Relaxed structures: amorphous Al31Sn30In24Ga15 oxide

A learned potential made each cell by melting and quenching, and DFT then relaxed it at 0 K.

A cell of the glass, with its volume free (Al11Ga6In9O61Sn11), relaxed in r2SCAN+rVV10:
98
Lattice="10.5794 0 0 0 10.5794 0 0 0 10.5794" pbc="T T T"
Al 10.469 1.157 0.088
O 3.019 7.519 0.295
Ga 6.116 3.919 0.394
O 8.825 7.399 0.557
O 1.599 1.468 0.652
O 4.889 5.305 0.781
In 2.598 3.371 0.938
O 0.548 6.363 0.863
O 9.491 10.264 1.015
Sn 4.983 1.085 1.118
O 9.463 2.337 1.066
Ga 9.299 5.559 1.111
O 7.357 5.263 1.169
O 3.699 10.11 1.151
In 7.864 1 1.287
Al 1.756 7.494 1.489
O 6.418 2.492 1.576
O 5.936 7.53 1.808
O 1.036 9.115 1.909
O 6.31 10.427 2.111
Sn 2.179 0.291 2.221
Al 5.949 5.832 2.278
O 3.618 1.955 2.445
O 10.026 4.661 2.58
Al 6.565 8.829 2.716
Ga 9.83 9.784 2.836
O 2.149 4.156 2.869
O 8.355 8.62 2.955
O 2.039 6.784 3.089
In 9.717 2.703 3.174
O 0.822 1.461 3.305
O 8.641 0.744 3.421
Al 0.841 5.424 3.442
O 5.114 4.787 3.456
O 7.299 5.802 3.698
O 2.62 10.126 4.022
Sn 3.639 3.536 4.07
O 10.286 6.788 4.18
O 6.31 8.396 4.378
Sn 8.391 7.284 4.498
In 1.625 8.229 4.517
O 0.023 9.686 4.503
O 5.397 2.623 4.719
O 8.401 3.15 4.847
Sn 6.676 4.199 4.758
In 7.469 10.469 5.016
Sn 1.247 0.639 5.146
O 0.719 4.734 5.091
O 5.328 10.554 5.121
O 2.967 1.985 5.386
Al 4.692 1.414 5.8
Ga 5.055 8.753 5.77
O 3.514 4.669 5.933
O 3.303 8.28 5.917
O 8.395 8.751 5.907
O 0.16 2.092 6.058
Al 10.497 6.024 6.103
O 8.661 6.178 6.258
O 0.841 7.511 6.331
Al 9.023 2.382 6.373
O 5.638 7.013 6.538
In 1.667 3.668 6.632
O 6.183 4.426 6.636
O 8.018 0.969 6.725
O 1.482 10.263 6.871
Al 4.373 5.856 7.068
O 6.112 9.382 7.326
Sn 7.39 7.796 7.38
O 5.339 1.497 7.458
O 0.506 5.127 7.599
Sn 2.098 8.349 7.627
O 8.809 3.491 7.68
Ga 7.438 4.71 7.929
O 2.638 2.601 8.105
O 3.071 6.66 8.166
Sn 6.87 0.319 8.42
In 4.608 3.099 8.466
In 1.691 0.865 8.579
O 4.822 5.096 8.656
O 7.653 6.348 8.702
O 3.005 9.687 8.852
O 0.496 7.646 9.008
O 8.08 9.053 8.955
O 0.03 2.229 9.246
Al 8.991 3.002 9.439
O 7.061 3.608 9.438
Sn 0.724 5.667 9.484
O 5.154 7.615 9.595
O 0.326 10.308 9.625
O 8.122 1.282 9.68
Al 3.896 6.173 9.9
O 5.582 10.572 10.013
O 9.631 4.652 10.072
O 2.457 4.875 10.104
Sn 9.77 8.789 10.055
Ga 4.114 9.05 10.186
O 4.4 2.68 10.513
In 6.883 7.12 10.501

A cell of the glass, with its volume free (Al12Ga5In9O61Sn11), relaxed in r2SCAN+rVV10:
98
Lattice="10.5019 0 0 0 10.5019 0 0 0 10.5019" pbc="T T T"
Ga 10.391 2.446 0.202
In 2.189 7.593 0.24
O 7.166 0.451 0.31
In 0.168 10.097 0.35
O 8.808 3.493 0.384
Al 6.054 6.431 0.475
Sn 2.954 1.98 0.609
O 1.24 3.77 0.712
O 7.689 5.836 0.816
O 5.872 8.069 1.024
O 9.021 8.841 1.381
O 10.022 1.182 1.543
Ga 3.776 5.11 1.573
O 1.572 9.075 1.585
O 2.221 6.029 1.659
O 3.813 3.321 1.899
O 10.024 6.118 1.891
In 7.195 9.741 1.98
Sn 8.504 4.571 2.166
Al 0.876 4.861 2.235
O 5.38 5.792 2.335
O 2.91 0.923 2.392
O 7.073 3.299 2.834
O 10.095 3.698 2.845
Ga 5.333 7.753 2.851
In 9.549 7.817 3.116
O 5.476 9.578 3.159
O 3.48 7.801 3.26
Sn 2.269 9.655 3.317
O 7.267 7.688 3.39
In 10.164 1.586 3.567
O 5.333 1.675 3.647
O 7.951 0.355 3.748
Sn 3.472 2.436 3.763
O 1.523 2.581 3.942
Sn 5.976 4.643 3.943
O 1.5 5.236 3.886
Al 2.281 6.774 4.12
O 0.97 7.955 4.119
O 7.993 5.362 4.221
Al 7.098 1.929 4.288
O 0.58 10.345 4.281
O 4.032 4.379 4.427
Al 5.084 0.101 4.465
O 3.415 10.256 4.864
O 9.061 8.636 5.018
O 8.839 2.362 5.077
O 5.661 6.241 5.142
Al 7.315 7.081 5.09
O 6.537 3.339 5.427
In 1.173 3.872 5.508
Al 7.788 9.93 5.459
O 6.332 0.621 5.632
Al 0.278 8.895 5.59
O 3.514 2.168 5.762
Ga 8.331 4.067 5.776
O 2.781 6.819 5.791
O 6.716 8.547 6.028
O 9.98 4.82 6.235
Ga 2.447 0.698 6.444
Sn 4.104 5.441 6.352
O 0.877 1.88 6.534
O 7.867 6.351 6.696
O 1.508 9.612 6.693
O 0.185 7.518 6.82
O 8.625 0.087 6.935
In 5.274 2.07 6.955
O 2.369 4.475 7.092
Al 9.591 6.259 7.208
Sn 9.685 1.783 7.518
O 8.221 3.285 7.616
O 5.08 4.122 7.558
In 2.175 7.813 7.648
O 3.793 0.635 7.746
O 4.534 6.882 7.708
Sn 6.414 7.548 7.828
O 6.526 1.406 8.507
O 5.8 9.333 8.657
Sn 7.676 10.254 8.846
O 0.094 3.156 8.871
O 9.416 5.728 8.916
O 8.076 8.267 8.906
Sn 1.707 4.293 9.015
O 1.922 6.228 9.136
Al 4.25 10.103 9.069
O 6.5 5.86 9.163
O 9.418 0.783 9.292
Sn 7.962 4.366 9.317
Al 4.928 4.493 9.28
O 3.096 8.825 9.329
O 3.431 3.432 9.626
O 0.375 8.31 9.833
O 6.165 3.468 10.11
O 1.433 1.205 10.181
Al 6.094 1.697 10.193
O 4.506 0.892 10.383
In 9.228 7.227 10.419
O 4.464 5.731 10.487

A cell of the glass, with its volume free (Al11Ga6In9O61Sn11), relaxed in r2SCAN+rVV10:
98
Lattice="10.6624 0 0 0 10.6624 0 0 0 10.6624" pbc="T T T"
O 2.816 1.805 0.195
O 1.257 10.58 0.396
Al 3.888 3.154 0.537
In 9.076 7.447 0.493
Sn 4.058 8.134 0.533
In 6.662 1.212 0.66
O 7.986 2.834 1.03
Al 9.535 1.909 1.154
O 10.597 3.491 1.238
O 0.231 6.397 1.218
O 8.647 0.41 1.363
Sn 6.868 4.443 1.401
O 7.734 8.592 1.647
O 5.221 3.223 1.705
O 8.022 6.021 1.658
O 2.697 3.739 1.912
O 5.416 5.901 1.968
O 2.763 7.855 1.979
Al 1.029 10.441 2.136
O 5.22 8.547 2.177
O 0.244 1.381 2.384
Ga 6.728 7.236 2.501
O 0.114 8.992 2.479
Al 7.844 10.097 2.541
O 6.336 0.48 2.587
Sn 1.007 7.259 2.878
Sn 1.048 3.186 2.965
O 2.666 10.526 2.978
In 4.089 4.801 3.102
O 6.966 3.962 3.59
Sn 3.822 8.819 3.595
O 2.159 5.725 3.7
In 6.401 1.876 4.108
O 10.354 4.169 4.065
O 7.465 7.261 4.197
O 8.209 9.845 4.236
O 10.236 6.88 4.252
Ga 3.129 0.91 4.481
O 8.482 1.984 4.483
Ga 8.559 3.816 4.535
O 2.047 8.238 4.52
O 1.878 2.36 4.589
O 4.628 7.296 4.72
Ga 9.138 8.291 4.751
O 4.613 10.228 4.789
O 4.505 2.169 4.967
O 4.136 4.792 5.184
Ga 10.479 5.492 5.457
O 10.476 9.52 5.515
Sn 2.958 6.423 5.574
In 9.052 0.451 5.74
O 2.263 0.092 5.963
In 6.482 7.227 5.96
O 8.895 4.762 6.142
Al 1.483 9.153 6.081
Al 4.209 3.405 6.217
O 6.688 0.915 6.291
Al 5.358 10.364 6.359
O 1.265 5.762 6.499
O 8.684 7.667 6.517
In 1.429 1.791 6.746
O 2.883 8.087 6.791
O 10.139 1.879 7.051
O 5.926 8.9 7.096
O 2.798 3.21 7.286
O 5.456 3.523 7.456
O 6.55 5.943 7.537
O 4.578 0.575 7.737
O 3.564 5.759 7.747
O 8.971 10.435 7.803
O 0.809 8.756 7.851
Sn 9.427 8.531 8.133
Sn 6.252 1.843 8.15
In 8.168 4.787 8.2
Ga 2.257 7.308 8.334
O 8.041 2.688 8.375
Al 9.231 1.381 8.537
Al 2.465 4.437 8.592
O 1.773 0.56 8.764
Sn 5.211 5.397 8.912
In 6.342 9.046 9.137
O 1.588 5.883 9.295
O 7.943 7.85 9.323
O 7.078 0.399 9.387
O 1.211 3.383 9.443
Sn 3.702 0.575 9.532
O 9.448 5.624 9.555
Al 1.12 9.531 9.636
O 2.623 8.543 9.748
O 5.142 7.256 9.816
O 3.748 4.374 9.917
O 5.126 2.031 9.982
O 6.685 4.641 9.987
O 10.278 8.701 9.986
O 10.058 1.576 10.072
Al 1.168 1.652 10.168
Sn 0.32 4.911 10.534
O 4.821 9.906 10.487

A cell of the glass, with its volume free (Al12Ga5In9O63Sn12), relaxed in r2SCAN+rVV10:
101
Lattice="10.7354 0 0 0 10.7354 0 0 0 10.7354" pbc="T T T"
O 7.907 4.317 0.524
Sn 7.473 8.276 0.589
O 2.706 3.905 0.741
Al 0.083 7.344 0.698
O 9.29 2.064 0.85
In 4.967 0.109 1.124
O 1.557 6.299 1.11
O 3.999 6.797 1.123
O 3.218 9.597 1.061
O 6.56 6.599 1.193
Al 4.139 3.012 1.282
Al 8.54 0.355 1.379
O 5.374 4.231 1.54
O 0.923 8.707 1.547
Sn 1.475 10.621 1.532
Al 2.683 7.929 1.709
O 6.894 1.102 1.781
In 7.148 3.209 2.147
O 8.144 9.422 2.088
O 10.346 4.305 2.207
Al 5.121 5.889 2.24
O 10.264 0.369 2.325
Al 10.249 2.379 2.338
O 9.929 7.076 2.265
O 4.123 1.685 2.432
Sn 1.631 4.614 2.404
O 1.237 2.551 2.883
O 3.474 4.964 3.091
O 5.236 9.994 3.149
O 8.79 2.476 3.337
O 7.333 5.087 3.285
Sn 9.2 5.623 3.349
O 2.125 0.026 3.419
In 9.782 9.027 3.385
O 2.878 7.929 3.47
Sn 5.362 1.108 3.934
O 5.227 6.679 3.913
O 6.176 2.896 4.048
Ga 5.175 8.536 4.297
O 1.157 5.349 4.435
Ga 1.683 1.537 4.482
Al 2.294 9.324 4.513
O 9.045 7.329 4.615
O 0.653 8.718 4.696
In 3.23 6.119 4.838
O 9.403 10.461 4.986
Sn 8.568 1.667 5.102
In 6.287 4.67 5.094
O 9.579 4.722 5.106
O 6.838 0.611 5.185
O 10.61 2.032 5.279
Al 0.395 3.847 5.429
O 6.622 8.587 5.421
O 3.826 9.213 5.439
O 4.111 1.536 5.475
O 2.058 3.122 5.496
In 0.224 6.952 5.67
O 1.81 0.13 5.865
O 4.371 4.634 5.927
Ga 7.893 7.4 6.097
Al 3.648 3.083 6.236
O 8.077 3.171 6.453
O 7.318 5.712 6.486
O 2.153 7.045 6.512
Sn 10.644 0.03 6.562
Ga 7.152 10.047 6.558
In 3.81 0.016 6.896
Al 8.898 4.817 7.003
O 8.485 0.687 7.111
O 10.729 4.101 7.14
O 9.653 6.508 7.205
O 8.23 8.745 7.347
O 0.307 9.09 7.586
O 5.686 10.186 7.691
Al 7.555 2.097 7.782
O 5.85 2.379 7.782
O 3.166 2.615 7.939
O 0.381 1.324 8.087
Sn 2.028 8.046 8.262
Sn 1.248 3.305 8.44
O 3.161 9.665 8.507
In 9.551 7.983 8.701
O 8.307 4.728 8.815
O 2.081 5.027 8.868
In 5.117 8.7 9.045
Ga 4.721 2.851 9.077
O 3.636 7.203 9.172
O 8.392 2.115 9.282
O 6.789 7.371 9.382
O 4.975 4.684 9.615
O 0.726 7.597 9.701
Sn 10.15 1.122 9.868
O 10.699 3.271 9.929
Al 8.965 3.576 10.091
Sn 6.791 5.502 10.083
Sn 3.172 5.624 10.372
O 9.063 10.317 10.512
O 4.58 1.946 10.646
O 9.149 7.406 10.638
O 1.242 0.929 10.669
O 6.042 9.529 10.719

A cell of the glass, with its volume free (Al11Ga6In9O61Sn11), relaxed in r2SCAN+rVV10:
98
Lattice="10.6751 0 0 0 10.6751 0 0 0 10.6751" pbc="T T T"
In 3.547 0.505 0.334
O 2.163 6.899 0.31
O 4.158 9.132 0.507
Ga 8.128 2.271 0.565
O 9.883 9.862 0.604
O 0.605 4.837 0.951
O 8.023 5.691 1.143
Al 2.767 8.323 1.146
Al 0.648 0.148 1.392
O 6.816 3.27 1.546
Ga 9.855 6.2 1.47
O 9.625 2.544 1.69
O 3.55 4.786 1.671
O 2.039 9.807 1.796
Al 2.029 5.934 1.9
O 6.788 8.644 1.886
O 1.376 1.799 2.02
Al 0.454 3.482 2.21
Sn 8.551 9.643 2.173
O 7.697 0.823 2.33
O 4.371 1.126 2.251
O 3.245 7.322 2.53
O 0.668 6.979 2.553
Ga 7.749 4.582 2.695
O 8.987 7.707 2.762
O 10.217 10.632 2.928
Sn 6.053 1.965 2.974
Ga 2.702 1.212 3.141
O 9.539 5.109 3.095
O 1.722 4.497 3.17
Al 3.492 4.111 3.374
Sn 9.347 1.663 3.541
O 6.485 5.697 3.622
Sn 7.112 7.563 3.718
O 5.107 3.534 3.756
O 7.82 2.99 3.952
In 3.51 8.61 4.042
O 0.064 2.919 4.069
Sn 10.251 6.84 4.236
O 7.912 9.411 4.295
O 2.901 10.546 4.346
O 2.733 2.616 4.445
O 3.656 5.404 4.623
O 5.495 8.29 4.674
O 6.078 1.213 4.881
Al 1.249 3.899 4.88
Ga 5.424 4.96 5.111
O 0.679 5.626 5.344
O 8.479 6.724 5.259
O 8.957 0.898 5.372
O 10.428 8.635 5.538
Al 9.076 9.796 5.608
O 2.498 7.932 5.682
In 6.188 9.981 5.743
Sn 7.495 2.394 5.944
In 3.096 1.053 6.048
O 6.684 4.223 6.209
Sn 2.612 6.013 6.327
O 2.04 4.051 6.519
O 4.379 10.167 6.641
O 1.162 0.203 6.676
O 9.054 3.279 6.842
In 8.638 5.366 6.836
O 4.575 5.854 6.887
Sn 1.205 8.754 7.027
O 7.912 9.647 6.956
O 6.753 1.34 7.499
O 3.613 2.2 7.668
O 1.511 6.897 7.797
Al 2.384 3.361 8.102
O 7.4 6.264 8.255
Ga 5.551 6.488 8.28
Al 4.153 9.597 8.281
O 10.11 4.951 8.392
O 0.885 2.571 8.533
Al 9.821 3.122 8.475
O 5.296 8.299 8.507
O 10.445 9.28 8.524
O 2.418 9.534 8.486
Sn 0.778 0.499 8.642
O 9.534 1.177 8.624
Sn 7.867 0.088 8.678
In 5.372 2.057 8.941
O 2.751 4.711 9.175
O 5.817 4.043 9.297
O 4.812 0.118 9.352
In 0.911 5.892 9.585
O 7.862 9.04 9.775
O 8.706 3.363 9.859
In 7.569 5.088 9.946
Al 9.604 8.672 9.962
O 5.387 6.294 10.236
O 7.111 1.09 10.251
O 1.431 0.566 10.467
O 3.951 2.525 10.49
Sn 4.257 4.522 10.53
O 9.977 7.07 10.459
In 5.954 8.373 10.615

A cell of the glass, with its volume free (Al12Ga5In9O61Sn11), relaxed in r2SCAN+rVV10:
98
Lattice="10.619 0 0 0 10.619 0 0 0 10.619" pbc="T T T"
In 3.855 0.071 0.015
O 9.623 8.603 0.007
O 6.136 4.152 0.19
Al 9.267 6.827 0.174
O 2.035 1.044 0.284
Ga 7.386 1.627 0.509
O 7.831 10.407 0.597
O 0.856 3.512 0.728
O 8.894 5.035 0.721
O 2.605 5.795 0.906
O 3.918 3.165 1.166
Sn 3.54 7.793 1.45
Ga 9.745 2.918 1.647
O 5.161 6.783 1.645
O 1.63 8.548 1.559
O 8.236 7.349 1.69
O 4.394 9.71 1.725
Sn 2.191 2.274 1.903
In 5.051 4.773 1.956
O 8.063 2.081 2.135
Sn 7.977 9.216 2.178
Al 1.623 5.512 2.344
O 0.286 1.541 2.434
O 0.055 6.307 2.563
In 8.609 5.574 2.756
O 9.7 9.543 3.133
Al 4.891 0.041 3.205
O 3.355 1.235 3.197
O 1.782 3.962 3.165
O 6.823 4.427 3.156
O 2.513 6.838 3.268
Sn 0.569 8.094 3.346
O 9.577 3.767 3.411
O 6.505 9.531 3.405
O 5.803 1.578 3.626
Sn 7.482 2.64 3.923
O 4.339 4.524 4.019
O 1.494 9.701 4.092
Sn 0.01 0.528 4.224
O 5.226 7.034 4.475
O 8.17 6.203 4.64
O 4.304 9.666 4.573
O 8.721 1.302 4.701
In 4.186 2.523 4.688
Sn 0.53 3.737 4.853
O 1.216 1.896 5.043
Sn 3.392 6.081 4.971
In 6.323 5.384 5.138
O 10.394 7.72 5.209
Al 2.754 9.413 5.305
Sn 5.89 8.639 5.393
O 1.541 5.361 5.526
O 6.765 3.423 5.73
O 2.717 7.755 5.867
Al 8.935 7.016 5.95
O 7.066 10.045 6.05
O 4.707 1.176 6.238
O 9.726 3.618 6.188
O 10.029 10.47 6.191
Al 8.402 0.51 6.259
O 3.085 3.273 6.474
O 4.64 5.593 6.534
O 2.143 10.337 6.599
O 7.325 7.413 6.675
In 1.059 7.02 6.942
Sn 2.991 1.408 7.24
O 9.781 6.193 7.261
O 4.903 8.754 7.259
Al 6.965 3.047 7.465
O 7.577 1.416 7.554
Al 0.519 10.39 7.581
Ga 3.998 4.368 7.716
Al 9.691 4.488 7.673
In 5.873 0.043 7.765
O 1.231 1.371 8.084
O 0.82 8.723 8.148
O 5.458 3.28 8.339
O 8.06 4.146 8.323
O 2.567 6.248 8.361
Al 6.92 7.55 8.449
Ga 4.006 7.547 8.471
O 4.091 0.601 8.712
O 0.366 3.993 8.738
O 7.265 9.273 8.828
O 9.902 0.129 8.959
O 5.498 6.693 8.989
O 3.274 3.815 9.356
O 8.044 6.648 9.501
In 0.273 1.976 9.733
Al 8.683 9.787 9.745
Sn 1.666 5 9.885
Ga 7.565 4.9 9.985
O 3.308 8.521 10.047
Al 4.839 3.097 10.131
O 0.327 6.475 10.191
In 1.052 8.469 10.16
O 5.672 1.495 10.519
O 9.012 2.391 10.526
